Relaxed surfaces of Sr3LaAl3TaO12 (Amm2)

Miller indices refer to the conventional cell with roughly a = 3.9 Å, b = 10.9 Å, c = 11.0 Å. A slab's termination, or an adsorbate's site, needn't be the most stable one. Unless it was free, the lattice is the bulk crystal's, which may come from another functional.

A (111) slab with N added as an adsorbate (9 Al, 3 La, 1 N, 36 O, 9 Sr and 3 Ta atoms), relaxed in RPBE with the first 42 atoms held:
61
Lattice="7.8204 0 0 0.0257 8.762 0 0 0 26.2773" pbc="T T F"
O 0.6 3.107 6.649
O 7.212 2.184 6.817
Sr 0.23 8.388 6.796
O 3.815 2.89 7.201
O 5.955 6.8 7.498
Al 2.086 2.489 7.646
O 1.83 6.747 7.634
Al 5.535 2.483 7.69
O 5.601 0.834 8.312
O 1.803 0.859 8.257
Sr 7.776 5.192 8.538
La 3.612 5.371 8.511
O 1.906 3.523 9.121
O 5.801 3.536 9.09
Ta 5.76 7.784 9.128
O 3.791 7.747 9.3
Al 1.876 7.823 9.32
O 7.759 7.935 9.257
Sr 0.006 1.787 10.097
Sr 3.714 1.756 10.113
O 1.925 6.062 10.151
O 5.736 6.056 10.154
Al 1.839 4.309 11.036
Al 5.773 4.332 11.025
O 7.721 4.335 11.023
O 3.803 4.38 11
O 5.765 8.693 11.035
O 1.919 8.65 11.057
O 1.862 2.579 11.911
O 5.748 2.609 11.895
La 3.699 6.855 11.964
Sr 7.803 6.879 11.951
Al 1.852 0.84 12.789
O 3.783 0.802 12.809
O 7.741 0.824 12.797
Ta 5.777 0.855 12.781
O 1.896 5.251 12.774
O 5.704 5.26 12.769
Sr 3.714 3.538 13.639
Sr 7.826 3.569 13.624
O 1.925 7.844 13.678
O 5.736 7.838 13.68
O 3.814 6.04 14.455
Al 5.791 6.102 14.502
O 7.722 6.055 14.516
O 1.781 1.646 14.608
Al 1.825 6.061 14.562
O 5.764 1.62 14.868
La 3.712 8.463 15.317
O 1.994 4.303 15.534
O 5.749 4.291 15.534
Sr 7.761 8.215 15.615
Al 1.761 2.649 16.053
O 5.515 7.087 16.187
O 2.079 7.095 16.253
Ta 6.049 2.704 16.451
O 3.35 2.02 16.717
O 0.083 2.387 16.788
Sr 3.803 5.485 16.968
N 4.488 1.883 17.658
O 4.941 3.239 18.035

A (111) slab with N added as an adsorbate (9 Al, 3 La, 1 N, 36 O, 9 Sr and 3 Ta atoms), relaxed in RPBE with the first 42 atoms held:
61
Lattice="7.8204 0 0 0.0257 8.762 0 0 0 26.2773" pbc="T T F"
O 0.6 3.107 6.649
O 7.212 2.184 6.817
Sr 0.23 8.388 6.796
O 3.815 2.89 7.201
O 5.955 6.8 7.498
Al 2.086 2.489 7.646
O 1.83 6.747 7.634
Al 5.535 2.483 7.69
O 5.601 0.834 8.312
O 1.803 0.859 8.257
Sr 7.776 5.192 8.538
La 3.612 5.371 8.511
O 1.906 3.523 9.121
O 5.801 3.536 9.09
Ta 5.76 7.784 9.128
O 3.791 7.747 9.3
Al 1.876 7.823 9.32
O 7.759 7.935 9.257
Sr 0.006 1.787 10.097
Sr 3.714 1.756 10.113
O 1.925 6.062 10.151
O 5.736 6.056 10.154
Al 1.839 4.309 11.036
Al 5.773 4.332 11.025
O 7.721 4.335 11.023
O 3.803 4.38 11
O 5.765 8.693 11.035
O 1.919 8.65 11.057
O 1.862 2.579 11.911
O 5.748 2.609 11.895
La 3.699 6.855 11.964
Sr 7.803 6.879 11.951
Al 1.852 0.84 12.789
O 3.783 0.802 12.809
O 7.741 0.824 12.797
Ta 5.777 0.855 12.781
O 1.896 5.251 12.774
O 5.704 5.26 12.769
Sr 3.714 3.538 13.639
Sr 7.826 3.569 13.624
O 1.925 7.844 13.678
O 5.736 7.838 13.68
O 3.819 6.059 14.454
Al 5.784 6.103 14.513
O 7.714 6.055 14.523
O 1.827 1.646 14.626
Al 1.824 6.059 14.56
O 5.735 1.604 14.849
La 3.699 8.457 15.326
O 2.006 4.332 15.499
O 5.723 4.311 15.596
Sr 7.755 8.191 15.655
Al 1.757 2.693 16.044
O 5.509 7.114 16.196
O 2.073 7.093 16.26
Ta 5.979 2.647 16.421
O 0.053 2.489 16.706
O 3.325 2.104 16.827
Sr 3.8 5.485 16.976
N 4.292 2.876 17.715
O 5.256 1.889 18.121

A (111) slab with N added as an adsorbate (9 Al, 3 La, 1 N, 36 O, 9 Sr and 3 Ta atoms), relaxed in RPBE with the first 42 atoms held:
61
Lattice="7.8204 0 0 0.0257 8.762 0 0 0 26.2773" pbc="T T F"
O 5.467 3.618 5.713
Sr 3.858 5.439 6.733
O 7.825 2.395 7.214
O 3.633 2.236 7.298
Ta 5.866 2.824 7.284
O 2.112 7.131 7.566
O 5.484 7.104 7.605
Al 1.857 2.657 7.767
O 1.97 4.338 8.294
Sr 7.777 8.439 8.319
O 5.728 4.313 8.378
La 3.746 8.607 8.468
O 5.74 1.577 9.039
O 1.796 1.615 9.207
Al 1.824 6.077 9.165
O 3.83 6.055 9.344
Al 5.799 6.121 9.253
O 7.717 6.098 9.271
Sr 3.714 3.538 10.138
O 1.925 7.844 10.1
O 5.736 7.838 10.097
Sr 7.826 3.569 10.154
Al 1.852 0.84 10.988
O 3.783 0.802 10.969
O 7.741 0.824 10.98
Ta 5.777 0.855 10.996
O 1.896 5.251 11.003
O 5.704 5.26 11.008
La 3.699 6.855 11.814
Sr 7.803 6.879 11.826
O 1.862 2.579 11.867
O 5.748 2.609 11.882
Al 1.839 4.309 12.741
O 1.919 8.65 12.72
O 5.765 8.693 12.742
Al 5.773 4.332 12.752
O 7.721 4.335 12.754
O 3.803 4.38 12.777
O 1.925 6.062 13.627
O 5.736 6.056 13.624
Sr 0.006 1.787 13.68
Sr 3.714 1.756 13.665
Al 1.873 7.834 14.441
O 3.808 7.818 14.534
O 7.773 7.863 14.509
Ta 5.778 7.781 14.639
O 5.794 3.485 14.66
O 1.828 3.493 14.809
Sr 7.742 5.196 15.188
La 3.58 5.387 15.29
O 1.768 0.806 15.538
O 5.876 0.845 15.578
Al 5.49 2.487 16.088
Al 2.186 2.385 16.183
O 1.84 6.701 16.158
O 5.94 6.779 16.269
O 3.841 2.816 16.581
Sr 0.205 8.252 17.001
O 6.751 3.069 17.345
N 7.742 2.199 17.58
O 1.097 2.841 17.623

A (111) slab (9 Al, 3 La, 36 O, 9 Sr and 3 Ta atoms), relaxed in RPBE with the first 42 atoms held:
60
Lattice="7.8204 0 0 0.0257 8.762 0 0 0 26.2773" pbc="T T F"
O 0.6 3.107 6.649
O 7.212 2.184 6.817
Sr 0.23 8.388 6.796
O 3.815 2.89 7.201
O 5.955 6.8 7.498
Al 2.086 2.489 7.646
O 1.83 6.747 7.634
Al 5.535 2.483 7.69
O 5.601 0.834 8.312
O 1.803 0.859 8.257
Sr 7.776 5.192 8.538
La 3.612 5.371 8.511
O 1.906 3.523 9.121
O 5.801 3.536 9.09
Ta 5.76 7.784 9.128
O 3.791 7.747 9.3
Al 1.876 7.823 9.32
O 7.759 7.935 9.257
Sr 0.006 1.787 10.097
Sr 3.714 1.756 10.113
O 1.925 6.062 10.151
O 5.736 6.056 10.154
Al 1.839 4.309 11.036
Al 5.773 4.332 11.025
O 7.721 4.335 11.023
O 3.803 4.38 11
O 5.765 8.693 11.035
O 1.919 8.65 11.057
O 1.862 2.579 11.911
O 5.748 2.609 11.895
La 3.699 6.855 11.964
Sr 7.803 6.879 11.951
Al 1.852 0.84 12.789
O 3.783 0.802 12.809
O 7.741 0.824 12.797
Ta 5.777 0.855 12.781
O 1.896 5.251 12.774
O 5.704 5.26 12.769
Sr 3.714 3.538 13.639
Sr 7.826 3.569 13.624
O 1.925 7.844 13.678
O 5.736 7.838 13.68
O 3.829 6.056 14.433
Al 5.801 6.12 14.524
O 7.718 6.098 14.507
O 1.796 1.616 14.57
Al 1.823 6.078 14.613
O 5.741 1.577 14.735
La 3.748 8.608 15.307
O 5.726 4.315 15.399
O 1.972 4.34 15.485
Sr 7.777 8.441 15.459
Al 1.856 2.658 16.01
O 2.113 7.132 16.213
O 5.485 7.106 16.172
O 3.636 2.236 16.476
Ta 5.862 2.826 16.494
O 7.824 2.395 16.562
Sr 3.858 5.442 17.043
O 5.466 3.621 18.064

A (111) slab with C added as an adsorbate (9 Al, 1 C, 3 La, 36 O, 9 Sr and 3 Ta atoms), relaxed in RPBE with the first 42 atoms held:
61
Lattice="7.8204 0 0 0.0257 8.762 0 0 0 26.2773" pbc="T T F"
O 5.467 3.618 5.713
Sr 3.858 5.439 6.733
O 7.825 2.395 7.214
O 3.633 2.236 7.298
Ta 5.866 2.824 7.284
O 2.112 7.131 7.566
O 5.484 7.104 7.605
Al 1.857 2.657 7.767
O 1.97 4.338 8.294
Sr 7.777 8.439 8.319
O 5.728 4.313 8.378
La 3.746 8.607 8.468
O 5.74 1.577 9.039
O 1.796 1.615 9.207
Al 1.824 6.077 9.165
O 3.83 6.055 9.344
Al 5.799 6.121 9.253
O 7.717 6.098 9.271
Sr 3.714 3.538 10.138
O 1.925 7.844 10.1
O 5.736 7.838 10.097
Sr 7.826 3.569 10.154
Al 1.852 0.84 10.988
O 3.783 0.802 10.969
O 7.741 0.824 10.98
Ta 5.777 0.855 10.996
O 1.896 5.251 11.003
O 5.704 5.26 11.008
La 3.699 6.855 11.814
Sr 7.803 6.879 11.826
O 1.862 2.579 11.867
O 5.748 2.609 11.882
Al 1.839 4.309 12.741
O 1.919 8.65 12.72
O 5.765 8.693 12.742
Al 5.773 4.332 12.752
O 7.721 4.335 12.754
O 3.803 4.38 12.777
O 1.925 6.062 13.627
O 5.736 6.056 13.624
Sr 0.006 1.787 13.68
Sr 3.714 1.756 13.665
Al 1.863 7.974 14.354
O 1.816 3.502 14.48
O 3.727 7.701 14.654
O 7.816 7.698 14.665
O 5.862 3.527 14.761
Ta 5.825 7.777 14.785
La 3.874 5.181 15.102
Sr 7.75 5.106 15.28
O 5.75 0.846 15.441
O 1.768 0.866 15.389
Al 2.03 2.535 15.994
Al 5.439 2.43 16.225
O 3.736 2.862 16.199
O 5.696 6.585 16.228
O 1.081 3.472 17.122
O 6.014 2.613 17.839
O 1.872 7.516 18.177
C 1.422 8.545 18.36
Sr 0.067 2.531 18.836

A (111) slab with C added as an adsorbate (9 Al, 1 C, 3 La, 36 O, 9 Sr and 3 Ta atoms), relaxed in RPBE with the first 42 atoms held:
61
Lattice="7.8204 0 0 0.0257 8.762 0 0 0 26.2773" pbc="T T F"
O 5.467 3.618 5.713
Sr 3.858 5.439 6.733
O 7.825 2.395 7.214
O 3.633 2.236 7.298
Ta 5.866 2.824 7.284
O 2.112 7.131 7.566
O 5.484 7.104 7.605
Al 1.857 2.657 7.767
O 1.97 4.338 8.294
Sr 7.777 8.439 8.319
O 5.728 4.313 8.378
La 3.746 8.607 8.468
O 5.74 1.577 9.039
O 1.796 1.615 9.207
Al 1.824 6.077 9.165
O 3.83 6.055 9.344
Al 5.799 6.121 9.253
O 7.717 6.098 9.271
Sr 3.714 3.538 10.138
O 1.925 7.844 10.1
O 5.736 7.838 10.097
Sr 7.826 3.569 10.154
Al 1.852 0.84 10.988
O 3.783 0.802 10.969
O 7.741 0.824 10.98
Ta 5.777 0.855 10.996
O 1.896 5.251 11.003
O 5.704 5.26 11.008
La 3.699 6.855 11.814
Sr 7.803 6.879 11.826
O 1.862 2.579 11.867
O 5.748 2.609 11.882
Al 1.839 4.309 12.741
O 1.919 8.65 12.72
O 5.765 8.693 12.742
Al 5.773 4.332 12.752
O 7.721 4.335 12.754
O 3.803 4.38 12.777
O 1.925 6.062 13.627
O 5.736 6.056 13.624
Sr 0.006 1.787 13.68
Sr 3.714 1.756 13.665
Al 1.873 7.834 14.463
O 3.808 7.809 14.506
O 7.768 7.869 14.516
O 5.809 3.479 14.624
O 1.833 3.495 14.723
Ta 5.775 7.787 14.656
Sr 7.74 5.188 15.225
La 3.584 5.388 15.303
O 1.783 0.822 15.51
O 5.825 0.854 15.541
Al 2.166 2.419 16.146
Al 5.487 2.508 16.08
O 1.854 6.718 16.145
O 5.919 6.78 16.273
O 3.825 2.864 16.512
Sr 0.205 8.286 17.039
O 6.696 3.073 17.331
C 7.747 2.297 17.53
O 1.056 2.987 17.479

A (111) slab with H added as an adsorbate (9 Al, 1 H, 3 La, 36 O, 9 Sr and 3 Ta atoms), relaxed in RPBE with the first 42 atoms held:
61
Lattice="7.8204 0 0 0.0257 8.762 0 0 0 26.2773" pbc="T T F"
O 0.6 3.107 6.649
O 7.212 2.184 6.817
Sr 0.23 8.388 6.796
O 3.815 2.89 7.201
O 5.955 6.8 7.498
Al 2.086 2.489 7.646
O 1.83 6.747 7.634
Al 5.535 2.483 7.69
O 5.601 0.834 8.312
O 1.803 0.859 8.257
Sr 7.776 5.192 8.538
La 3.612 5.371 8.511
O 1.906 3.523 9.121
O 5.801 3.536 9.09
Ta 5.76 7.784 9.128
O 3.791 7.747 9.3
Al 1.876 7.823 9.32
O 7.759 7.935 9.257
Sr 0.006 1.787 10.097
Sr 3.714 1.756 10.113
O 1.925 6.062 10.151
O 5.736 6.056 10.154
Al 1.839 4.309 11.036
Al 5.773 4.332 11.025
O 7.721 4.335 11.023
O 3.803 4.38 11
O 5.765 8.693 11.035
O 1.919 8.65 11.057
O 1.862 2.579 11.911
O 5.748 2.609 11.895
La 3.699 6.855 11.964
Sr 7.803 6.879 11.951
Al 1.852 0.84 12.789
O 3.783 0.802 12.809
O 7.741 0.824 12.797
Ta 5.777 0.855 12.781
O 1.896 5.251 12.774
O 5.704 5.26 12.769
Sr 3.714 3.538 13.639
Sr 7.826 3.569 13.624
O 1.925 7.844 13.678
O 5.736 7.838 13.68
Al 5.821 6.075 14.426
O 3.877 6.127 14.543
O 7.708 6.132 14.513
O 1.815 1.585 14.603
Al 1.792 6.099 14.587
O 5.728 1.569 14.759
La 3.663 8.584 15.283
O 5.747 4.325 15.384
Sr 7.822 8.515 15.357
O 1.934 4.349 15.472
Al 1.842 2.669 16.017
O 2.082 7.181 16.243
O 5.661 7.078 16.381
O 3.623 2.325 16.499
Ta 5.857 2.85 16.494
O 7.823 2.411 16.562
Sr 3.679 5.37 16.983
H 6.285 6.675 17.006
O 5.491 3.689 18.053

A (111) slab with H added as an adsorbate (9 Al, 1 H, 3 La, 36 O, 9 Sr and 3 Ta atoms), relaxed in RPBE with the first 42 atoms held:
61
Lattice="7.8204 0 0 0.0257 8.762 0 0 0 26.2773" pbc="T T F"
O 5.467 3.618 5.713
Sr 3.858 5.439 6.733
O 7.825 2.395 7.214
O 3.633 2.236 7.298
Ta 5.866 2.824 7.284
O 2.112 7.131 7.566
O 5.484 7.104 7.605
Al 1.857 2.657 7.767
O 1.97 4.338 8.294
Sr 7.777 8.439 8.319
O 5.728 4.313 8.378
La 3.746 8.607 8.468
O 5.74 1.577 9.039
O 1.796 1.615 9.207
Al 1.824 6.077 9.165
O 3.83 6.055 9.344
Al 5.799 6.121 9.253
O 7.717 6.098 9.271
Sr 3.714 3.538 10.138
O 1.925 7.844 10.1
O 5.736 7.838 10.097
Sr 7.826 3.569 10.154
Al 1.852 0.84 10.988
O 3.783 0.802 10.969
O 7.741 0.824 10.98
Ta 5.777 0.855 10.996
O 1.896 5.251 11.003
O 5.704 5.26 11.008
La 3.699 6.855 11.814
Sr 7.803 6.879 11.826
O 1.862 2.579 11.867
O 5.748 2.609 11.882
Al 1.839 4.309 12.741
O 1.919 8.65 12.72
O 5.765 8.693 12.742
Al 5.773 4.332 12.752
O 7.721 4.335 12.754
O 3.803 4.38 12.777
O 1.925 6.062 13.627
O 5.736 6.056 13.624
Sr 0.006 1.787 13.68
Sr 3.714 1.756 13.665
Al 1.854 7.843 14.522
O 3.78 7.783 14.461
O 7.755 7.892 14.52
O 1.881 3.515 14.551
Ta 5.758 7.775 14.641
O 5.882 3.519 14.691
O 5.687 0.85 15.337
La 3.634 5.36 15.325
Sr 7.786 5.179 15.415
O 1.703 0.909 15.537
Al 5.531 2.453 16.142
Al 2.11 2.56 16.102
O 1.859 6.762 16.101
O 5.87 6.811 16.286
O 3.825 2.915 16.379
Sr 7.737 8.753 17.051
O 1.082 3.427 17.227
O 6.689 2.202 17.417
H 0.18 2.993 17.456

A (011) slab (6 Al, 2 La, 24 O, 6 Sr and 2 Ta atoms, net moment 1.7 μB), relaxed in r2SCAN with the first 20 atoms held:
40
Lattice="3.8856 0 0 0 7.6867 0 0 0 29.1324" pbc="T T F"
O 1.943 2.035 11.619
Sr 0 4.033 11.582
Sr 0 7.685 11.553
O 1.943 5.858 11.66
O 1.943 0.071 13.59
Ta 1.943 2.006 13.554
O 0 2.052 13.6
O 1.943 3.978 13.615
O 0 5.836 13.626
Al 1.943 5.871 13.569
O 1.943 2.074 15.525
O 1.943 5.829 15.507
Sr 0 0.041 15.588
La 0 4.067 15.608
O 1.943 0.126 17.413
Al 1.943 2.035 17.419
O 0 2.092 17.384
O 1.943 3.972 17.37
O 0 5.858 17.392
Al 1.943 5.907 17.441
O 1.943 2.189 7.785
O 1.943 5.719 7.803
Sr 0 0.102 8.022
La 0 3.93 8.085
O 1.943 0.102 9.678
Al 1.943 2.006 9.705
O 0 2.069 9.7
O 1.943 3.951 9.749
O 0 5.832 9.714
Al 1.943 5.883 9.726
Sr 0 0.011 19.196
Sr 0 4.086 19.233
O 1.943 5.88 19.319
O 1.943 2.062 19.398
Al 1.943 5.897 21.113
Ta 1.943 2.051 21.24
O 1.943 0.086 21.331
O 1.943 4.02 21.344
O 0 5.9 21.318
O 0 2.055 21.543

A (001) slab (12 Al, 4 La, 48 O, 12 Sr and 4 Ta atoms, net moment 1.7 μB), relaxed in r2SCAN with the first 32 atoms held:
80
Lattice="7.7712 0 0 3.8856 10.8511 0 0 0 26.5169" pbc="T T F"
Sr 3.886 5.426 11.776
Sr 7.771 5.426 11.776
Al 1.943 2.717 11.914
O 3.886 2.653 11.93
Al 5.828 2.717 11.914
O 7.771 2.653 11.93
Al 5.828 8.134 11.914
Al 9.714 8.134 11.914
O 3.886 8.198 11.93
O 7.771 8.198 11.93
La 0 0 12.075
La 3.886 0 12.075
O 1.943 1.315 13.252
O 5.828 1.315 13.252
O 1.943 4.034 13.265
O 5.828 4.034 13.265
O 5.828 6.817 13.265
O 9.714 6.817 13.265
O 5.828 9.536 13.252
O 9.714 9.536 13.252
O 0 0 14.603
O 3.886 0 14.603
Ta 1.943 5.426 14.611
Ta 5.828 5.426 14.611
Al 1.943 0 14.673
Al 5.828 0 14.673
Sr 3.886 2.598 14.655
Sr 7.771 2.598 14.655
O 3.886 5.426 14.676
O 7.771 5.426 14.676
Sr 3.886 8.253 14.655
Sr 7.771 8.253 14.655
O 1.943 1.598 8.033
O 5.829 1.598 8.033
O 5.828 9.252 8.031
O 9.714 9.252 8.036
Ta 5.828 0.001 9.003
O 3.884 5.424 8.996
O 7.771 5.424 8.996
Ta 5.828 10.85 9.002
Sr 3.885 2.655 9.268
Sr 7.772 2.655 9.268
Sr 3.886 8.194 9.266
Sr 7.771 8.194 9.266
O 3.886 10.85 9.325
O 7.771 10.85 9.325
Al 1.944 5.426 9.446
Al 5.83 5.424 9.446
O 1.942 4.028 10.472
O 5.828 4.023 10.466
O 5.828 6.822 10.47
O 9.714 6.827 10.465
O 1.943 1.318 10.654
O 5.829 1.314 10.657
O 5.828 9.533 10.655
O 9.714 9.533 10.657
O 5.793 4.004 15.93
O 9.712 6.868 15.897
O 5.84 6.793 16.045
O 1.944 1.325 16.096
O 1.932 4.086 16.097
O 5.836 9.562 16.142
O 9.721 9.558 16.125
O 5.782 1.363 16.183
Sr 7.814 10.823 17.112
Sr 11.626 10.793 17.117
Al 2.15 2.717 17.16
Al 9.706 8.013 17.245
Al 5.669 2.912 17.33
Al 5.888 8.128 17.251
O 3.853 8.24 17.423
O 7.819 8.27 17.404
O 7.535 2.383 17.525
O 3.844 2.625 17.609
La 7.648 5.632 17.976
La 4.06 5.781 18.003
O 8.624 2.964 18.396
O 5.817 4.257 18.522
O 9.707 6.633 18.52
O 5.871 7.026 18.661

A (120) slab (12 Al, 4 La, 48 O, 12 Sr and 4 Ta atoms, net moment 3.9 μB), relaxed in r2SCAN with the first 24 atoms held:
80
Lattice="8.6129 0 0 1.7284 8.4377 0 0 0 28.305" pbc="T T F"
O 6.054 3.038 12.539
O 7.824 0.932 12.568
O 4.402 5.106 12.559
O 2.668 7.286 12.584
Al 0.915 0.572 13.351
O 5.203 0.6 13.353
La 3.605 2.559 13.353
O 1.807 4.763 13.353
Al 6.091 4.796 13.356
Sr 8.587 7.009 13.353
O 0.95 2.29 14.147
O 7.775 4.426 14.123
O 6.08 6.537 14.138
O 2.644 0.256 14.167
Sr 6.872 1.896 14.866
O 5.184 4.035 14.898
Ta 0.889 4.098 14.933
Al 6.099 8.269 14.933
Sr 3.575 6.232 14.999
O 1.817 8.316 14.968
O 4.301 1.608 15.698
O 2.649 3.676 15.718
O 9.528 5.856 15.743
O 7.8 7.94 15.727
O 3.524 6.263 7.267
O 7.082 2.106 7.66
Sr 1.957 4.607 8.503
Ta 4.445 6.972 8.647
Sr 5.335 0.771 8.675
Al 8.007 2.807 8.941
O 3.76 2.96 8.872
O 8.691 7.265 8.923
O 2.732 0.337 9.113
O 6.129 6.378 9.092
O 7.951 4.495 9.319
O 1.017 2.36 9.356
O 3.489 6.21 10.063
Al 2.705 2.03 10.154
O 6.974 2.044 10.211
Al 7.839 6.155 10.171
Sr 0.023 0.045 10.347
La 5.316 3.936 10.318
O 7.787 7.955 10.924
O 4.403 1.646 11.027
O 2.674 3.73 11.045
O 9.526 5.846 11.01
O 1.849 1.263 11.737
O 6.894 5.473 11.662
Al 6.1 1.252 11.826
Sr 8.645 3.327 11.822
Ta 2.618 5.522 11.795
Sr 5.34 7.678 11.956
La 1.796 1.101 16.377
Sr 6.8 5.554 16.407
Al 4.396 3.401 16.461
O 5.164 7.635 16.502
Al 9.466 7.608 16.454
O 8.703 3.35 16.565
O 7.925 0.874 17.321
O 6.058 3.008 17.302
O 4.387 5.13 17.274
O 2.634 7.222 17.327
Sr 5.136 0.522 17.941
Sr 1.812 4.786 17.999
O 8.688 6.9 18.026
O 3.482 2.71 18.062
Al 4.409 6.918 18.085
Ta 7.697 2.621 18.298
O 2.584 0.231 18.823
O 6.054 6.567 18.929
O 7.705 4.45 19.034
O 0.903 2.338 19.065
Al 2.557 1.876 19.308
O 3.235 6.233 19.411
Al 7.717 6.201 19.354
Sr 5.081 4.264 19.542
O 6.798 1.676 19.612
La 10.195 8.075 19.63
O 3.489 2.682 20.543
O 8.678 6.853 20.619

A (120) slab (12 Al, 4 La, 48 O, 12 Sr and 4 Ta atoms, net moment 3.8 μB), relaxed in r2SCAN with the first 25 atoms held:
80
Lattice="8.6129 0 0 1.7284 8.4377 0 0 0 28.301" pbc="T T F"
Sr 5.328 7.663 11.856
O 7.824 0.932 12.584
O 6.054 3.038 12.555
O 4.402 5.106 12.574
O 2.668 7.286 12.599
Al 0.915 0.572 13.366
O 5.203 0.6 13.369
La 3.605 2.559 13.369
O 1.807 4.763 13.369
Al 6.091 4.796 13.371
Sr 8.587 7.009 13.369
O 7.775 4.426 14.138
O 2.644 0.256 14.182
O 0.95 2.29 14.163
O 6.08 6.537 14.154
Sr 6.872 1.896 14.881
O 5.184 4.035 14.913
Ta 0.889 4.098 14.948
Al 6.099 8.269 14.948
Sr 3.575 6.232 15.015
O 1.817 8.316 14.983
O 4.301 1.608 15.714
O 2.649 3.676 15.733
O 7.8 7.94 15.743
O 9.528 5.856 15.758
O 3.51 6.252 7.272
O 7.083 2.109 7.663
Sr 1.948 4.601 8.513
Ta 4.438 6.965 8.645
Sr 5.343 0.782 8.671
Al 8.001 2.8 8.949
O 3.756 2.957 8.882
O 8.683 7.261 8.932
O 2.735 0.327 9.128
O 6.118 6.368 9.106
O 7.954 4.491 9.331
O 1.014 2.354 9.367
O 3.488 6.215 10.074
Al 2.702 2.031 10.163
O 6.973 2.043 10.231
Al 7.843 6.147 10.18
La 5.316 3.929 10.33
Sr 0.015 0.044 10.359
O 7.783 7.951 10.932
O 4.401 1.643 11.036
O 9.526 5.845 11.023
O 2.674 3.731 11.056
O 1.847 1.26 11.744
O 6.892 5.47 11.669
Al 6.097 1.25 11.842
Sr 8.643 3.323 11.834
Ta 2.618 5.521 11.811
La 1.799 1.102 16.388
Sr 6.799 5.554 16.419
Al 4.397 3.402 16.477
O 5.165 7.635 16.52
Al 9.466 7.608 16.469
O 8.704 3.35 16.581
O 7.925 0.874 17.337
O 6.058 3.007 17.319
O 4.388 5.129 17.289
O 2.633 7.22 17.344
Sr 5.137 0.523 17.956
Sr 1.811 4.787 18.015
O 8.687 6.902 18.042
O 3.482 2.71 18.077
Al 4.41 6.917 18.101
Ta 7.698 2.621 18.314
O 2.582 0.231 18.839
O 6.052 6.566 18.947
O 7.706 4.451 19.05
O 0.903 2.339 19.084
Al 2.557 1.875 19.324
O 3.234 6.235 19.427
Al 7.717 6.201 19.37
O 6.798 1.677 19.627
Sr 5.081 4.261 19.555
La 10.195 8.076 19.647
O 3.493 2.678 20.557
O 8.68 6.851 20.635

A (102) slab (12 Al, 4 La, 48 O, 12 Sr and 4 Ta atoms, net moment 3.7 μB), relaxed in r2SCAN with the first 25 atoms held:
80
Lattice="8.6129 0 0 -1.7775 8.4275 0 0 0 28.299" pbc="T T F"
La 3.605 4.062 11.881
O 6.105 0.277 12.581
O 7.824 2.397 12.581
O 0.95 4.479 12.608
O 2.649 6.574 12.608
O 5.203 2.766 13.349
Sr 3.599 0.721 13.379
Al 0.915 2.745 13.369
Sr 6.872 4.757 13.379
O 0.054 6.942 13.391
Al 4.338 6.966 13.369
O 2.644 3.148 14.146
O 4.301 5.191 14.146
O 0.939 1.029 14.153
O 6.022 7.296 14.153
Sr 6.858 1.423 14.87
Ta -0.864 7.686 14.935
Al 4.371 3.441 14.971
O 0.089 3.498 14.959
La 1.852 5.484 15.044
O 3.431 7.618 14.959
O 4.352 1.699 15.744
O 6.071 3.819 15.744
O -0.803 5.901 15.771
O 0.896 7.996 15.771
O 1.718 5.549 7.273
O 7.13 1.381 7.682
Sr -0.229 6.734 8.48
Ta 2.641 4.787 8.628
La 5.653 2.684 8.654
O 7.064 4.679 8.815
Al 7.946 0.551 8.943
O 3.919 0.786 8.918
O 2.443 3.027 9.128
O 4.391 5.17 9.125
O 1.011 0.805 9.37
O 6.025 7.274 9.364
O 1.752 5.566 10.08
Al 2.602 1.312 10.162
Al 6.084 5.543 10.164
O 6.994 1.356 10.275
Sr -0.003 3.345 10.376
Sr 3.605 7.753 10.354
O 4.361 1.781 10.897
O 5.99 3.783 10.998
O -0.846 5.925 11.019
O 0.942 8.04 11.03
O 1.838 2.125 11.711
O 5.112 6.17 11.71
Ta 0.881 6.292 11.792
Sr -1.775 8.421 11.806
Al 6.135 2.04 11.852
Sr 1.784 2.178 16.413
Sr 5.072 6.232 16.414
Al -0.82 4.112 16.466
O 3.448 4.188 16.506
Al 2.643 8.379 16.466
O -1.665 8.336 16.599
O 0.889 4.549 17.24
O 2.565 6.617 17.24
O 6.076 0.245 17.317
O 7.847 2.431 17.317
Sr 5.142 2.816 17.972
La 0.141 6.871 18.044
O 3.49 0.579 18.121
Al 2.617 4.862 18.137
O 6.99 4.895 18.122
Ta 7.695 0.743 18.316
O 2.589 3.144 18.902
O 4.292 5.245 18.903
O 0.907 1.025 19.086
O 6.019 7.327 19.087
Al 2.563 1.48 19.32
Al 5.914 5.613 19.321
O 1.545 5.726 19.453
O 6.709 1.543 19.637
Sr 0.131 3.61 19.623
Sr 3.328 7.552 19.622
O 3.467 0.695 20.593
O 6.864 4.884 20.593
